Relaxed surfaces of CsAg7Bi8F32 (Imm2)

Miller indices refer to the conventional cell with roughly a = 11.4 Å, b = 11.4 Å, c = 11.5 Å. A slab's termination, or an adsorbate's site, needn't be the most stable one. Unless it was free, the lattice is the bulk crystal's, which may come from another functional.

A (101) slab (14 Ag, 16 Bi, 2 Cs and 64 F atoms), relaxed in r2SCAN with the first 36 atoms held:
96
Lattice="9.9625 0 0 3.1937 9.4367 0 0 0 32.4856" pbc="T T F"
F 7.501 3.346 13.944
F 5.574 6.032 13.944
F 3.902 1.088 14.028
F 2.281 3.347 14.028
Bi 9.757 3.49 14.095
Bi 6.434 8.123 14.095
Ag 6.453 1.054 14.218
F 10.456 5.68 14.215
Ag 3.067 5.774 14.218
F 8.732 8.084 14.215
F 9.035 1.026 14.266
F 3.868 8.229 14.266
F 9.119 4.507 16.017
F 7.193 7.193 16.017
Bi 13.032 9.347 16.037
F 10.475 2.059 16.11
F 5.309 9.262 16.11
Bi 9.692 6.952 16.165
F 11.952 6.99 16.207
F 10.453 9.08 16.207
Ag 3.046 2.185 16.337
Cs 6.249 4.482 16.279
F 5.486 1.77 16.388
F 3.435 4.629 16.388
F 10.314 5.809 18.142
F 8.809 7.907 18.142
Ag 9.556 3.28 18.192
Ag 6.17 8 18.192
F 3.926 0.825 18.301
F 8.878 0.804 18.28
Bi 6.114 0.982 18.345
F 2.04 3.454 18.301
Bi 2.89 5.476 18.345
F 3.608 8.152 18.28
F 7.115 2.938 18.474
F 5.064 5.798 18.474
Cs 0.157 0.113 7.981
F 7.154 0.279 8.156
F 2.558 6.687 8.156
Ag 10.376 7.443 8.512
F 10.777 5.707 10.01
F 8.86 8.379 10.01
Bi 6.498 1.024 10.202
F 8.742 1.187 10.197
Bi 3.053 5.827 10.202
F 3.927 7.9 10.197
F 4.017 1.043 10.339
Ag 9.792 3.436 10.31
F 2.276 3.471 10.339
F 7.296 3.512 10.294
F 5.666 5.785 10.294
Ag 6.394 8.174 10.31
F 7.134 0.007 11.981
Bi 6.461 4.634 12.015
F 2.293 6.755 11.981
F 5.625 2.428 12.096
F 4.103 4.55 12.096
Ag 9.781 7.016 12.091
Ag 12.903 9.255 12.113
Bi 3.054 2.19 12.177
F 10.702 2.195 12.224
F 5.51 9.433 12.224
F 8.944 4.641 12.253
F 7.264 6.984 12.253
Ag 2.889 2.072 20.079
Ag 6.117 4.388 20.085
F 5.399 1.926 20.173
F 3.555 4.497 20.173
F 11.969 6.968 20.226
F 10.437 9.104 20.226
Bi 12.812 9.19 20.165
F 8.761 4.577 20.306
F 7.144 6.832 20.306
F 10.271 2.004 20.373
Bi 9.395 6.738 20.413
F 5.19 9.086 20.373
F 10.314 5.598 22.11
F 8.609 7.975 22.11
Ag 6.23 0.853 22.209
F 3.645 0.98 22.24
F 8.648 1.157 22.219
F 2.097 3.139 22.24
F 6.966 3.383 22.21
F 5.437 5.514 22.21
Ag 2.805 5.628 22.209
F 3.868 7.82 22.219
Bi 9.487 3.179 22.309
Bi 6.053 7.967 22.309
Bi 2.916 2.092 23.929
Bi 6.153 4.414 23.932
F 5.268 2.18 24.038
F 10.57 2.271 24.044
F 3.753 4.291 24.038
F 5.539 9.284 24.044
F 8.393 4.128 24.114
F 6.601 6.626 24.114

A (100) slab (14 Ag, 16 Bi, 2 Cs and 64 F atoms), relaxed in r2SCAN with the first 40 atoms held:
96
Lattice="11.6133 0 0 0 11.674 0 0 0 30.3326" pbc="T T F"
F 1.375 4.377 13.641
F 10.239 4.377 13.641
F 1.39 1.357 13.655
F 10.223 1.357 13.655
F 4.327 1.554 13.726
F 7.286 1.554 13.726
F 4.189 10.252 13.688
F 7.424 10.252 13.688
F 4.154 4.079 13.799
F 7.459 4.079 13.799
F 1.286 7.344 13.799
F 10.328 7.344 13.799
F 4.047 7.615 13.808
F 7.566 7.615 13.808
F 1.291 10.141 13.803
F 10.322 10.141 13.803
Ag 2.902 5.845 15.117
Ag 8.711 5.845 15.117
Bi 0 8.655 15.117
Ag 5.807 8.835 15.051
Ag 2.904 0.008 15.215
Ag 8.709 0.008 15.215
Bi 5.807 2.818 15.216
Ag 0 2.998 15.282
F 4.521 1.507 16.533
F 7.092 1.507 16.533
F 1.76 1.778 16.524
F 9.854 1.778 16.524
F 4.516 4.304 16.529
F 7.097 4.304 16.529
F 1.653 9.916 16.534
F 9.961 9.916 16.534
F 1.617 4.415 16.644
F 9.996 4.415 16.644
F 1.479 7.391 16.607
F 10.134 7.391 16.607
F 4.416 7.194 16.677
F 7.197 7.194 16.677
F 4.432 10.214 16.692
F 7.181 10.214 16.692
F 4.407 1.115 8.484
F 7.206 1.115 8.484
Bi 5.807 2.311 9.585
Ag 2.89 11.615 9.681
Ag 8.723 11.615 9.681
Ag 5.807 8.555 10.208
F 4.218 3.833 10.852
F 7.396 3.833 10.852
F 3.819 7.557 10.897
F 7.794 7.557 10.897
F 1.456 1.411 11.041
F 10.157 1.411 11.041
F 4.476 1.359 11.076
F 7.138 1.359 11.076
F 4.278 10.129 11.058
F 7.335 10.129 11.058
F 1.489 10.376 11.053
F 10.124 10.376 11.053
F 1.402 4.339 11.156
F 10.212 4.339 11.156
Cs 5.807 5.875 12.203
Bi 0 0.122 12.259
Bi 2.943 2.792 12.335
Bi 8.67 2.792 12.335
Bi 0 5.43 12.339
Bi 2.991 8.955 12.405
Bi 8.622 8.955 12.405
Ag 5.807 11.551 12.539
Ag 0 5.714 17.794
Bi 2.816 3.118 17.928
Bi 8.798 3.118 17.928
Bi 2.863 8.629 17.998
Bi 8.75 8.629 17.998
Bi 5.807 11.267 17.993
Cs 0 0.038 18.13
Bi 5.807 5.959 18.073
F 4.405 10.176 19.177
F 7.208 10.176 19.177
F 1.529 4.292 19.275
F 10.085 4.292 19.275
F 4.317 4.539 19.279
F 7.296 4.539 19.279
F 1.331 7.196 19.257
F 4.351 7.248 19.291
F 7.263 7.248 19.291
F 10.282 7.196 19.257
F 1.987 1.72 19.435
F 9.626 1.72 19.435
F 1.589 9.67 19.48
F 10.024 9.67 19.48
Ag 0 2.718 20.125
Ag 2.916 5.778 20.652
Ag 8.697 5.778 20.652
Bi 0 8.148 20.747
F 1.399 6.952 21.848
F 10.214 6.952 21.848

A (101) slab (14 Ag, 16 Bi, 2 Cs and 64 F atoms), relaxed in r2SCAN with the first 44 atoms held:
96
Lattice="9.9625 0 0 3.1937 9.4367 0 0 0 30.8065" pbc="T T F"
Bi 12.795 9.177 12.311
F 5.42 1.897 12.388
Ag 2.938 2.108 12.367
Ag 6.074 4.357 12.389
F 3.534 4.525 12.388
F 8.762 4.573 12.424
F 7.141 6.833 12.424
F 11.937 6.974 12.394
F 10.432 9.071 12.394
F 10.318 2.076 12.51
Bi 9.401 6.743 12.504
F 5.274 9.108 12.51
F 8.697 1.126 14.206
F 3.855 7.877 14.206
F 10.218 5.618 14.29
F 8.598 7.878 14.29
Bi 9.557 3.217 14.358
Bi 6.111 8.021 14.358
F 3.617 0.774 14.477
Ag 6.19 0.868 14.48
F 1.892 3.178 14.477
F 6.991 3.323 14.528
Ag 2.807 5.585 14.48
F 5.389 5.557 14.528
F 10.315 2.287 16.279
Bi 6.192 4.441 16.299
F 5.473 9.038 16.279
Bi 2.853 2.046 16.427
F 8.431 4.356 16.372
F 6.829 6.59 16.372
F 5.112 2.084 16.469
F 3.613 4.174 16.469
Cs 12.565 9.013 16.541
F 11.803 6.3 16.65
Ag 9.362 6.715 16.599
F 9.751 9.16 16.65
F 3.474 0.903 18.404
F 1.969 3.001 18.404
Ag 9.293 3.094 18.454
F 6.731 3.246 18.542
F 5.232 5.335 18.542
Ag 5.91 7.811 18.454
F 10.242 5.356 18.564
F 8.357 7.985 18.564
Cs 6.185 4.436 7.823
F 9.09 4.813 8.179
F 7.473 7.067 8.179
F 10.237 1.873 8.365
F 5.056 9.096 8.365
Bi 9.58 6.871 8.478
F 12.1 6.942 8.492
F 10.455 9.236 8.492
Bi 12.87 9.231 8.491
F 5.137 1.891 8.675
F 3.437 4.259 8.675
Ag 2.704 1.94 8.841
Ag 9.406 3.36 10.215
Ag 6.198 7.832 10.215
F 10.275 5.832 10.3
F 8.818 7.863 10.3
F 8.908 0.77 10.376
Bi 6.024 1.058 10.432
F 6.987 3.04 10.402
Bi 2.933 5.367 10.432
F 5.119 5.643 10.402
F 3.585 8.191 10.376
F 3.881 0.631 10.597
F 1.842 3.474 10.597
Bi 6.023 0.557 18.587
Bi 2.458 5.527 18.587
F 8.199 0.896 18.732
F 3.477 7.479 18.732
F 11.667 6.503 20.388
F 9.9 8.967 20.388
Bi 5.96 4.275 20.473
F 5.152 2.119 20.56
F 8.464 3.998 20.565
F 3.659 4.201 20.56
F 6.5 6.735 20.565
Ag 12.401 8.895 20.608
Bi 2.695 1.933 20.74
F 10.288 2.026 20.681
Ag 9.228 6.619 20.656
F 5.217 9.096 20.681
F 8.32 0.969 22.342
Bi 9.182 3.04 22.349
F 3.585 7.571 22.342
Bi 5.823 7.723 22.349
F 3.549 0.83 22.411
F 1.924 3.096 22.411
Ag 6.018 0.501 22.452
F 6.981 3.295 22.466
F 9.969 5.122 22.5
Ag 2.404 5.54 22.452
F 5.359 5.556 22.466
F 8.047 7.801 22.5

A (112) slab (21 Ag, 24 Bi, 3 Cs and 96 F atoms), relaxed in r2SCAN with the first 60 atoms held:
144
Lattice="9.9625 0 0 0.4523 16.1406 0 0 0 30.5855" pbc="T T F"
F 5.925 0.303 12.708
F 0.708 4.259 12.7
Ag 3.391 8.261 12.796
F 0.866 12.156 12.84
Ag 3.429 12.332 12.84
F 6.067 12.437 12.843
Cs 3.055 0.194 12.947
Ag 3.259 4.193 12.882
F 5.841 4.193 12.937
F 0.808 8.217 12.935
F 5.872 8.433 12.919
F 0.241 0.012 12.968
Bi 10.053 10.337 13.934
F 7.572 14.252 13.894
F 7.281 2.375 14.015
Bi 10.009 6.304 13.963
Ag 9.815 2.152 14.149
F 7.443 6.126 14.056
F 2.344 6.277 14.085
F 2.533 10.298 14.14
F 7.691 10.387 14.058
F 2.322 14.096 14.187
Bi 10.111 14.439 14.237
F 2.292 2.486 14.401
F 9.149 8.188 14.879
Bi 6.644 4.271 15.029
F 8.884 4.308 15.135
F 9.195 12.203 15.11
F 8.809 0.07 15.213
Ag 6.362 0.275 15.205
Ag 6.642 8.274 15.246
F 4.399 12.309 15.206
F 4.065 4.417 15.31
F 4.069 8.358 15.29
Bi 6.659 12.347 15.321
F 3.921 0.43 15.62
F 0.805 6.145 16.091
F 1.113 10.513 16.226
Bi 3.305 6.279 16.34
Bi 3.369 10.312 16.284
F 5.856 10.47 16.297
F 0.793 14.325 16.331
F 6.02 14.265 16.339
F 5.564 6.225 16.357
Ag 3.333 14.47 16.417
Bi 2.92 2.187 16.49
F 0.732 2.344 16.53
F 5.684 2.374 16.522
F 2.732 8.47 17.437
F 7.477 12.425 17.43
Ag 9.707 0.286 17.525
F 2.226 0.458 17.649
F 7.183 4.182 17.569
Ag 9.745 4.357 17.569
F 2.421 4.462 17.572
Ag 10.028 12.359 17.611
F 7.125 0.242 17.664
F 7.01 8.178 17.697
Cs 9.824 8.36 17.677
F 2.647 12.36 17.666
F 3.484 0.03 7.889
Cs 6.919 8.187 7.897
F 3.9 8.099 8.211
F 3.846 4.119 8.26
F 10.083 10.653 9.045
Bi 3.731 14.457 9.151
Bi 3.353 2.319 9.326
F 0.601 5.965 9.395
Bi 3.352 6.332 9.433
F 5.587 2.072 9.454
F 5.491 6.311 9.454
Ag 3.45 9.964 9.538
F 1.314 14.057 9.521
F 5.823 14.806 9.472
F 0.936 2.166 9.627
F 5.841 10.177 9.626
F 3.013 16.106 10.213
F 7.595 4.035 10.415
F 2.387 4.126 10.433
F 2.333 8.039 10.441
Ag 9.942 8.149 10.494
F 2.308 11.702 10.494
Bi 10.199 12.21 10.453
Ag 9.928 0.152 10.566
F 7.461 0.262 10.639
Bi 9.91 4.193 10.618
F 7.605 12.447 10.578
F 7.588 8.39 10.732
F 4.22 13.94 11.224
F 4.044 2.388 11.389
Bi 6.683 2.161 11.499
F 3.912 6.193 11.515
Bi 6.931 14.309 11.643
F 8.933 2.269 11.729
F 9.112 6.037 11.699
Ag 6.52 6.256 11.658
Bi 6.545 10.126 11.677
F 9.386 10.374 11.746
F 9.135 14.243 11.696
F 4.394 10.324 11.844
F 3.965 6.252 18.564
F 4.26 10.557 18.584
Bi 6.363 2.24 18.675
Ag 6.662 10.301 18.708
F 4.051 2.335 18.779
F 8.636 6.094 18.832
F 4.367 14.364 18.803
Bi 6.645 14.494 18.754
F 8.82 2.335 18.926
Bi 6.44 6.347 18.88
F 9.24 14.341 18.892
F 5.817 12.439 19.537
F 5.452 0.249 19.663
F 5.609 4.242 19.732
F 8.889 10.534 19.75
Bi 3.504 12.209 19.808
F 0.252 0.203 19.901
Ag 2.925 8.075 19.945
F 5.361 8.135 19.901
Ag 2.909 0.21 19.966
F 0.664 4.077 19.961
F 0.825 12.392 20.081
Bi 3.005 4.191 20.198
F 2.297 10.313 20.282
F 0.357 8.426 20.747
F 7.472 14.319 20.812
F 7.301 2.159 20.958
Bi 9.502 2.272 21.03
F 2.194 6.068 20.97
F 7.113 6.461 20.988
F 2.235 14.407 20.978
Bi 9.971 14.51 20.957
F 2.196 2.311 21.052
Ag 9.666 6.135 21.059
Ag 6.769 8.975 21.281
Bi 10.165 10.506 21.402
F 4.609 11.391 21.571
Ag 6.796 11.889 21.692
F 4.144 4.221 22.011
F 8.768 4.101 22.095
Ag 6.443 4.281 22.076
F 8.964 12.347 22.061
F 9.137 0.271 22.203
F 8.39 9.705 22.452

A (111) slab (28 Ag, 32 Bi, 4 Cs and 128 F atoms), relaxed in r2SCAN with the first 90 atoms held:
192
Lattice="16.147 0 0 7.7944 14.191 0 0 0 28.5909" pbc="T T F"
F 4.102 7.454 11.726
F 10.373 10.931 11.744
F 12.428 0.115 11.814
F 8.469 0.35 11.82
F 16.31 7.436 11.834
F 8.092 7.765 11.752
F 18.393 10.771 11.846
F 14.127 10.891 11.802
F 4.529 0.256 11.874
F 2.364 3.749 11.934
F 0.54 0.39 12.156
Bi 10.403 1.392 12.506
Bi 18.409 8.501 12.516
Bi 12.25 11.919 12.47
Bi 6.37 1.365 12.575
Ag 14.558 1.581 12.58
Bi 2.268 1.67 12.626
Ag 4.349 5.043 12.578
Ag 12.356 5.002 12.637
Ag 16.426 4.957 12.562
Bi 14.376 8.446 12.566
Ag 8.248 12.138 12.579
Ag 16.252 12.098 12.636
Cs 8.353 5.111 12.668
Ag 10.221 8.582 12.716
Bi 20.323 12.215 12.675
Bi 6.364 8.656 12.783
F 16.236 9.612 13.127
F 12.35 9.845 13.315
F 20.25 9.751 13.322
F 18.424 13.248 13.345
F 14.173 13.431 13.344
F 8.543 2.329 13.398
F 14.414 6.32 13.448
F 8.111 9.829 13.404
F 22.222 13.208 13.404
F 4.529 2.56 13.459
F 12.429 2.587 13.549
F 16.668 2.664 13.503
F 18.438 6.267 13.525
F 6.082 6.582 13.464
F 10.326 13.271 13.576
F 10.623 6.374 13.763
F 14.239 8.436 14.828
F 6.385 1.541 14.935
F 20.424 12.149 14.935
F 18.613 8.306 15.016
F 6.268 8.744 14.973
F 12.176 12.255 15.045
F 10.652 1.541 15.063
F 14.406 1.501 15.121
F 4.354 4.917 15.133
F 16.542 5.152 15.139
F 16.165 12.566 15.071
F 2.525 1.381 15.165
F 12.603 5.057 15.193
F 8.236 12.238 15.152
F 10.437 8.551 15.252
F 8.613 5.191 15.475
Bi 12.529 2.53 15.789
Bi 18.476 6.194 15.825
Bi 10.336 13.303 15.835
Ag 8.527 2.749 15.898
Bi 14.443 6.167 15.894
Ag 6.484 6.382 15.899
Bi 10.341 6.471 15.944
Ag 8.353 9.759 15.881
Ag 12.423 9.845 15.897
Bi 22.449 13.248 15.885
Ag 16.531 2.709 15.955
Bi 4.455 2.826 15.993
Ag 20.429 9.804 15.956
Cs 16.426 9.912 15.987
Ag 18.294 13.383 16.035
Bi 14.437 13.458 16.102
F 0.368 0.222 16.446
F 4.382 0.361 16.641
F 12.629 0.455 16.634
F 8.39 0.439 16.722
F 6.354 3.818 16.723
F 2.556 3.859 16.664
F 14.452 4.042 16.663
F 16.616 7.13 16.717
F 12.602 7.362 16.778
F 8.594 7.466 16.822
F 6.341 11.122 16.767
F 10.364 11.069 16.843
F 14.155 11.383 16.782
F 10.605 3.882 16.894
F 4.355 7.389 16.868
F 10.765 5.461 7.89
F 10.202 12.108 7.877
F 17.961 12.724 8.165
F 16.481 3.1 8.286
F 6.008 6.396 8.326
F 8.166 2.664 8.393
F 16.497 9.786 8.41
F 20.431 9.852 8.439
Cs 0.714 0.262 8.504
F 18.636 6.288 8.482
F 12.08 9.554 8.542
F 8.273 9.673 8.48
F 22.058 12.999 8.532
F 4.599 2.669 8.58
F 14.191 13.252 8.735
F 12.42 2.845 8.758
F 14.244 6.178 8.869
Ag 8.415 0.069 9.196
Bi 10.436 3.813 9.181
Ag 16.378 7.299 9.244
Ag 14.209 11.023 9.183
Ag 4.528 0.234 9.322
Bi 6.388 3.614 9.273
Bi 4.251 7.244 9.285
Ag 8.078 7.362 9.32
Bi 12.354 7.409 9.343
Bi 10.096 10.641 9.341
Bi 18.051 10.949 9.273
Bi 6.056 10.968 9.332
Ag 12.694 0.421 9.39
Ag 2.382 3.823 9.406
Bi 14.719 3.806 9.365
F 8.537 4.996 9.75
F 10.321 8.131 10.004
F 8.268 11.825 10.037
F 14.75 1.74 10.056
F 16.397 4.947 10.149
F 4.445 5.258 10.106
F 14.133 8.602 10.059
F 10.469 1.177 10.241
F 6.53 1.612 10.161
F 11.745 5.224 10.225
F 6.022 8.683 10.175
F 20.324 11.93 10.188
F 12.008 12.055 10.24
F 18.348 8.513 10.265
F 16.438 11.869 10.259
F 2.552 1.502 10.414
F 6.181 3.672 11.478
F 14.269 3.966 11.49
F 12.435 7.39 11.528
F 10.457 3.432 11.556
F 6.128 11.034 11.574
F 18.732 10.76 17.463
F 22.292 13.378 18.144
F 4.64 2.805 18.207
F 14.477 6.371 18.196
F 21.23 9.413 18.246
F 12.546 2.821 18.322
F 8.55 2.987 18.314
F 18.789 6.149 18.35
F 8.309 9.863 18.348
F 10.153 13.083 18.346
F 14.243 13.638 18.297
F 16.297 2.881 18.417
F 10.501 6.14 18.404
F 6.407 6.421 18.388
F 12.448 9.599 18.377
F 18.312 13.089 18.49
F 16.441 9.934 18.885
Ag 12.432 0.217 19.049
Bi 10.564 3.817 19.107
Bi 6.586 3.942 19.106
Bi 4.404 7.299 19.056
Bi 6.438 10.833 19.146
Bi 10.409 11.044 19.101
Bi 12.484 7.566 19.208
Ag 8.506 0.413 19.272
Ag 2.48 3.803 19.332
Bi 14.714 4.037 19.282
Ag 8.468 7.484 19.284
Ag 16.532 7.542 19.294
Ag 14.352 11.239 19.304
Ag 4.543 0.445 19.383
Bi 18.189 11.13 19.479
F 18.785 8.667 19.603
F 10.568 1.681 19.694
F 20.542 11.701 19.824
F 4.678 5.135 19.943
F 12.147 12.061 19.911
F 8.453 4.926 20.01
F 12.482 5.1 19.963
F 16.34 5.194 20.05
F 6.668 2.074 20.106
F 10.672 8.528 20.062
F 16.378 12.296 20.082
Cs 0.497 0.472 20.177
F 2.923 1.766 20.155
F 14.159 8.344 20.233
F 8.627 11.709 20.25
F 6.53 9.028 20.306
F 14.665 2.601 20.789
